Relaxed structures from a DFT study of Na on Zn's site at the coherent twin boundary on (111) in ZnSe (F-43m)

They can include metastable forms and reference structures, such as a clean host or a free molecule. Learned potentials proposed many of the starting structures, and made any amorphous part.

A guest at one site (NaSe120Zn119, charge -1), relaxed in r2SCAN:
240
Lattice="12.0207 -6.9402 0 0 13.8803 0 0 0 32.7394" pbc="T T T"
Se 6.011 -3.471 2.435
Se 10.018 -3.471 2.438
Se 0 0 2.438
Se 4.006 0 2.438
Se 8.014 0 2.425
Se 2.003 3.47 2.438
Se 6.01 3.47 2.435
Se 10.017 3.471 2.438
Se 0 6.941 2.435
Se 4.007 6.94 2.425
Se 8.014 6.94 2.438
Se 2.003 10.411 2.438
Zn 8.014 -4.627 3.263
Zn 2.003 -1.156 3.266
Zn 6.014 -1.155 3.255
Zn 10.014 -1.155 3.255
Zn 0 2.312 3.266
Zn 4.007 2.313 3.263
Zn 8.014 2.31 3.255
Zn 2.007 5.785 3.255
Zn 6.007 5.785 3.255
Zn 10.018 5.784 3.266
Zn 4.007 9.25 3.255
Zn 0 9.253 3.263
Se 8.015 -4.627 5.706
Se 2.006 -1.158 5.707
Se 6.021 -1.155 5.696
Se 10.011 -1.149 5.696
Se 0 2.316 5.707
Se 4.006 2.313 5.706
Se 8.01 2.304 5.696
Se 2.01 5.791 5.696
Se 6 5.785 5.696
Se 10.015 5.782 5.707
Se 4.011 9.244 5.696
Se 0 9.255 5.706
Zn 10.017 -5.783 6.549
Zn 4.021 -2.322 6.512
Zn 8.018 -2.315 6.543
Zn 2.004 1.157 6.549
Zn 6.007 1.154 6.543
Zn 10.017 1.161 6.542
Zn 0 4.643 6.512
Zn 4.003 4.625 6.542
Zn 8 4.618 6.512
Zn 2.004 8.101 6.542
Zn 6.014 8.094 6.543
Zn 0 11.566 6.549
Se 4.042 -2.334 8.948
Se 7.979 4.607 8.948
Se 0 4.667 8.948
Se 10.027 -5.789 8.99
Se 8.028 -2.319 8.991
Se 5.999 1.147 8.991
Se 1.994 1.151 8.99
Se 10.015 1.171 8.991
Se 3.993 4.622 8.991
Se 2.006 8.111 8.991
Se 6.022 8.087 8.991
Se 0 11.578 8.99
Zn 8.03 -4.637 9.826
Zn 2.046 -1.181 9.804
Zn 6.019 -1.169 9.816
Zn 10.023 -1.144 9.816
Zn 3.99 2.304 9.826
Zn 7.999 2.312 9.816
Zn 0 2.362 9.804
Zn 1.997 5.796 9.816
Zn 6.002 5.771 9.816
Zn 9.975 5.759 9.804
Zn 0 9.273 9.826
Zn 4.021 9.252 9.816
Se 2.164 -1.25 12.194
Se 0 2.499 12.194
Se 9.857 5.691 12.194
Se 8.028 -4.635 12.273
Se 6.052 -1.173 12.263
Se 10.011 -1.113 12.263
Se 3.993 2.305 12.273
Se 7.979 2.286 12.263
Se 2.01 5.827 12.263
Se 5.969 5.767 12.263
Se 4.042 9.226 12.263
Se 0 9.27 12.273
Zn 6.028 -3.481 13.078
Zn 10.03 -3.431 13.062
Na 0 0 13.118
Zn 4.035 -0.031 13.062
Zn 8.014 0 13.09
Zn 1.991 3.509 13.062
Zn 5.992 3.46 13.078
Zn 9.977 3.461 13.062
Zn 4.007 6.94 13.09
Zn 7.986 6.909 13.062
Zn 0 6.961 13.078
Zn 2.044 10.401 13.062
Se 6.007 -3.469 15.541
Se 10.013 -3.477 15.537
Se 4.003 0.007 15.537
Se 8.014 0 15.549
Se 2.008 3.464 15.537
Se 6.013 3.471 15.541
Se 10.025 3.469 15.537
Se 0 6.937 15.541
Se 4.007 6.94 15.549
Se 8.017 6.947 15.537
Se 1.996 10.409 15.537
Se 0 0 15.782
Zn 3.996 -2.307 16.34
Zn 8.019 -2.319 16.348
Zn 6.003 1.155 16.348
Zn 10.019 1.164 16.348
Zn 0 4.614 16.34
Zn 4.002 4.621 16.348
Zn 8.024 4.633 16.34
Zn 2.001 8.104 16.348
Zn 6.017 8.095 16.348
Zn 10.017 -5.784 16.408
Zn 2.003 1.156 16.408
Zn 0 11.567 16.408
Se 4.002 -2.311 18.81
Se 8.006 -2.312 18.816
Se 10.019 1.15 18.816
Se 6.015 1.162 18.816
Se 0 4.621 18.81
Se 4.014 4.628 18.816
Se 8.019 4.629 18.81
Se 2.001 8.09 18.816
Se 6.005 8.102 18.816
Se 9.99 -5.768 18.872
Se 2.03 1.172 18.872
Se 0 11.536 18.872
Zn 2 -1.155 19.633
Zn 6.004 -1.152 19.62
Zn 10.016 -1.165 19.62
Zn 0 2.309 19.633
Zn 8.021 2.316 19.62
Zn 2.004 5.776 19.62
Zn 6.016 5.788 19.62
Zn 10.02 5.785 19.634
Zn 4 9.256 19.62
Zn 7.993 -4.615 19.654
Zn 4.027 2.325 19.654
Zn 0 9.23 19.654
Se 8.002 -4.621 22.11
Se 2.005 -1.158 22.099
Se 6.008 -1.155 22.085
Se 10.016 -1.16 22.085
Se 0 2.315 22.099
Se 4.018 2.319 22.11
Se 8.017 2.314 22.085
Se 2.004 5.78 22.085
Se 6.012 5.786 22.085
Se 10.015 5.782 22.099
Se 0 9.24 22.11
Se 4.003 9.254 22.085
Zn 5.999 -3.464 22.912
Zn 10.015 -3.47 22.909
Zn 0 0 22.908
Zn 4.007 0.001 22.909
Zn 8.013 0 22.9
Zn 2.005 3.47 22.909
Zn 6.021 3.476 22.912
Zn 10.017 3.468 22.909
Zn 0 6.927 22.912
Zn 4.007 6.94 22.9
Zn 8.012 6.941 22.909
Zn 2.002 10.409 22.909
Se 6.006 -3.468 25.375
Se 10.016 -3.47 25.374
Se 0 0 25.374
Se 4.007 0 25.374
Se 8.014 0 25.367
Se 2.004 3.47 25.374
Se 6.014 3.472 25.375
Se 10.017 3.469 25.374
Se 0 6.935 25.375
Se 4.007 6.94 25.367
Se 8.013 6.94 25.374
Se 2.003 10.409 25.374
Zn 8.012 -4.626 26.185
Zn 2.003 -1.157 26.188
Zn 6.011 -1.155 26.188
Zn 10.015 -1.158 26.188
Zn 0 2.313 26.188
Zn 4.008 2.314 26.185
Zn 8.015 2.312 26.188
Zn 2.005 5.783 26.188
Zn 6.01 5.785 26.188
Zn 10.017 5.783 26.188
Zn 0 9.251 26.185
Zn 4.005 9.252 26.188
Se 8.014 -4.627 28.639
Se 2.003 -1.157 28.641
Se 6.011 -1.157 28.641
Se 10.017 -1.157 28.641
Se 0 2.313 28.641
Se 4.006 2.313 28.639
Se 8.014 2.313 28.641
Se 2.004 5.784 28.641
Se 6.01 5.783 28.641
Se 10.017 5.783 28.641
Se 0 9.254 28.639
Se 4.007 9.253 28.641
Zn 10.017 -5.784 29.458
Zn 4.007 -2.314 29.457
Zn 8.014 -2.315 29.457
Zn 2.003 1.157 29.458
Zn 6.009 1.157 29.457
Zn 10.018 1.157 29.457
Zn 0 4.627 29.457
Zn 4.007 4.625 29.457
Zn 8.013 4.626 29.457
Zn 2.002 8.097 29.457
Zn 6.011 8.097 29.457
Zn 0 11.567 29.458
Se 10.017 -5.784 31.909
Se 4.007 -2.314 31.908
Se 8.014 -2.315 31.906
Se 2.003 1.156 31.909
Se 6.009 1.157 31.906
Se 10.018 1.158 31.906
Se 0 4.627 31.908
Se 4.006 4.625 31.906
Se 8.014 4.627 31.908
Se 2.002 8.098 31.906
Se 6.012 8.097 31.906
Se 0 11.567 31.909
Zn 6.011 -3.47 32.728
Zn 10.018 -3.471 32.73
Zn 0 0 32.731
Zn 4.006 0 32.73
Zn 8.014 0 32.72
Zn 2.003 3.469 32.73
Zn 6.01 3.47 32.728
Zn 10.017 3.471 32.73
Zn 0 6.94 32.728
Zn 4.007 6.94 32.72
Zn 8.014 6.94 32.73
Zn 2.003 10.411 32.73

A guest at one site (NaSe120Zn119, charge -1), relaxed in r2SCAN:
240
Lattice="12.0207 -6.9402 0 0 13.8803 0 0 0 32.7394" pbc="T T T"
Na 0 0.001 0.015
Se 6.013 -3.471 2.443
Se 10.025 -3.47 2.438
Se 4.004 -0.006 2.438
Se 1.996 3.47 2.438
Se 6.008 3.469 2.442
Se 10.014 3.476 2.438
Se 0 6.943 2.442
Se 8.017 6.934 2.438
Se 2.008 10.416 2.438
Se 8.014 0 2.451
Se 4.007 6.94 2.451
Se 0 0 2.679
Zn 8.025 -4.633 3.242
Zn 6.003 -1.155 3.249
Zn 10.02 -1.164 3.249
Zn 3.997 2.308 3.242
Zn 8.019 2.319 3.249
Zn 2.002 5.776 3.249
Zn 6.018 5.785 3.249
Zn 0 9.266 3.242
Zn 4.002 9.259 3.25
Zn 2.003 -1.156 3.308
Zn 0 2.313 3.308
Zn 10.019 5.784 3.307
Se 8.018 -4.629 5.712
Se 6.015 -1.162 5.717
Se 10.02 -1.15 5.717
Se 4.003 2.311 5.712
Se 8.007 2.312 5.717
Se 2.001 5.79 5.717
Se 6.006 5.778 5.717
Se 0 9.259 5.712
Se 4.014 9.253 5.717
Se 2.03 -1.172 5.771
Se 0 2.344 5.771
Se 9.991 5.768 5.771
Zn 10.021 -5.785 6.539
Zn 8.021 -2.315 6.527
Zn 2.001 1.155 6.539
Zn 6.006 1.152 6.527
Zn 10.016 1.164 6.527
Zn 4.001 4.625 6.527
Zn 2.005 8.104 6.527
Zn 6.016 8.092 6.527
Zn 0 11.571 6.539
Zn 4.027 -2.324 6.56
Zn 0 4.65 6.56
Zn 7.995 4.616 6.56
Se 10.017 -5.783 9.011
Se 4.016 -2.318 9.023
Se 8.017 -2.314 8.999
Se 2.005 1.157 9.011
Se 6.009 1.154 8.999
Se 10.016 1.16 8.999
Se 0 4.637 9.023
Se 4.004 4.626 8.999
Se 8.005 4.622 9.023
Se 2.005 8.1 8.999
Se 6.013 8.095 8.999
Se 0 11.566 9.011
Zn 8.013 -4.626 9.815
Zn 2.006 -1.158 9.816
Zn 6.018 -1.156 9.819
Zn 10.013 -1.15 9.819
Zn 0 2.316 9.816
Zn 4.008 2.314 9.815
Zn 8.011 2.307 9.819
Zn 2.008 5.79 9.819
Zn 6.003 5.784 9.819
Zn 10.016 5.782 9.816
Zn 4.011 9.247 9.819
Zn 0 9.253 9.815
Se 8.013 -4.626 12.273
Se 2.004 -1.157 12.275
Se 6.013 -1.155 12.276
Se 10.015 -1.155 12.276
Se 0 2.314 12.275
Se 4.009 2.314 12.273
Se 8.014 2.311 12.276
Se 2.006 5.785 12.276
Se 6.008 5.785 12.276
Se 10.017 5.783 12.275
Se 0 9.252 12.273
Se 4.007 9.251 12.276
Zn 6.01 -3.47 13.087
Zn 10.017 -3.47 13.086
Zn 0 0 13.087
Zn 4.007 0.001 13.086
Zn 8.014 0 13.093
Zn 2.004 3.47 13.086
Zn 6.011 3.471 13.087
Zn 10.018 3.47 13.086
Zn 0 6.939 13.087
Zn 4.007 6.94 13.093
Zn 8.014 6.941 13.086
Zn 2.003 10.41 13.086
Se 6.01 -3.47 15.541
Se 10.017 -3.47 15.541
Se 0 0 15.542
Se 4.007 0 15.541
Se 8.014 0 15.546
Se 2.004 3.47 15.541
Se 6.011 3.47 15.541
Se 10.018 3.47 15.541
Se 0 6.94 15.541
Se 4.007 6.94 15.546
Se 8.014 6.94 15.541
Se 2.003 10.41 15.541
Zn 10.017 -5.783 16.359
Zn 4.006 -2.313 16.359
Zn 8.014 -2.314 16.359
Zn 2.004 1.157 16.359
Zn 6.01 1.157 16.359
Zn 10.018 1.157 16.359
Zn 0 4.626 16.359
Zn 4.007 4.626 16.359
Zn 8.014 4.627 16.359
Zn 2.002 8.097 16.359
Zn 6.011 8.098 16.359
Zn 0 11.567 16.359
Se 10.017 -5.783 18.809
Se 4.007 -2.313 18.809
Se 8.013 -2.314 18.809
Se 2.004 1.157 18.809
Se 6.01 1.158 18.809
Se 10.018 1.157 18.809
Se 0 4.627 18.809
Se 4.008 4.626 18.809
Se 8.014 4.627 18.809
Se 2.002 8.097 18.809
Se 6.011 8.098 18.809
Se 0 11.566 18.809
Zn 8.014 -4.627 19.632
Zn 2.003 -1.156 19.63
Zn 6.011 -1.155 19.628
Zn 10.016 -1.157 19.628
Zn 0 2.313 19.63
Zn 4.007 2.313 19.632
Zn 8.015 2.312 19.628
Zn 2.005 5.783 19.628
Zn 6.01 5.785 19.628
Zn 10.018 5.784 19.63
Zn 0 9.254 19.632
Zn 4.006 9.253 19.628
Se 8.012 -4.626 22.078
Se 2.003 -1.156 22.076
Se 6.011 -1.153 22.074
Se 10.014 -1.158 22.074
Se 0 2.312 22.076
Se 4.009 2.315 22.078
Se 8.016 2.311 22.074
Se 2.007 5.782 22.074
Se 6.01 5.787 22.074
Se 10.018 5.784 22.076
Se 0 9.251 22.078
Se 4.004 9.251 22.074
Zn 6.004 -3.467 22.9
Zn 10.018 -3.47 22.906
Zn 0 0 22.911
Zn 4.007 -0.001 22.906
Zn 8.014 0 22.913
Zn 2.003 3.47 22.906
Zn 6.017 3.474 22.9
Zn 10.017 3.47 22.906
Zn 0 6.933 22.9
Zn 4.007 6.94 22.913
Zn 8.014 6.94 22.906
Zn 2.004 10.411 22.906
Se 5.993 -3.46 25.346
Se 6.028 3.48 25.346
Se 0 6.92 25.346
Se 10.016 -3.473 25.353
Se 0 0 25.358
Se 4.004 0.002 25.353
Se 8.014 0 25.363
Se 2.004 3.467 25.353
Se 10.021 3.471 25.353
Se 4.007 6.94 25.363
Se 8.016 6.943 25.353
Se 2 10.411 25.353
Zn 7.996 -4.617 26.161
Zn 2.003 -1.156 26.196
Zn 6.004 -1.151 26.191
Zn 10.015 -1.165 26.191
Zn 0 2.313 26.196
Zn 4.025 2.323 26.161
Zn 8.022 2.316 26.191
Zn 2.005 5.775 26.191
Zn 6.016 5.789 26.192
Zn 10.018 5.784 26.196
Zn 0 9.233 26.161
Zn 3.999 9.256 26.191
Se 7.98 -4.607 28.59
Se 1.994 -1.151 28.631
Se 10.016 -1.172 28.634
Se 5.999 -1.148 28.634
Se 0 2.303 28.631
Se 4.041 2.333 28.59
Se 8.028 2.319 28.634
Se 2.005 5.769 28.634
Se 6.022 5.792 28.634
Se 10.027 5.789 28.631
Se 0 9.214 28.59
Se 3.993 9.259 28.634
Zn 9.976 -5.759 29.443
Zn 2.045 1.181 29.443
Zn 0 11.519 29.443
Zn 3.99 -2.304 29.467
Zn 8 -2.312 29.456
Zn 10.023 1.144 29.456
Zn 6.019 1.168 29.456
Zn 0 4.607 29.467
Zn 4.021 4.628 29.456
Zn 8.031 4.636 29.467
Zn 1.998 8.084 29.456
Zn 6.002 8.109 29.456
Se 9.856 -5.69 31.834
Se 2.165 1.25 31.833
Se 0 11.381 31.834
Se 3.993 -2.305 31.915
Se 7.979 -2.286 31.904
Se 10.011 1.113 31.904
Se 6.052 1.174 31.904
Se 0 4.61 31.915
Se 8.029 4.635 31.915
Se 4.042 4.654 31.904
Se 2.01 8.053 31.904
Se 5.969 8.114 31.904
Zn 5.992 -3.46 32.719
Zn 9.977 -3.461 32.703
Zn 4.035 0.031 32.703
Zn 8.014 0 32.731
Zn 10.031 3.431 32.703
Zn 2.045 3.478 32.703
Zn 6.029 3.481 32.719
Zn 0 6.919 32.719
Zn 4.007 6.94 32.731
Zn 7.986 6.971 32.703
Zn 1.991 10.371 32.703
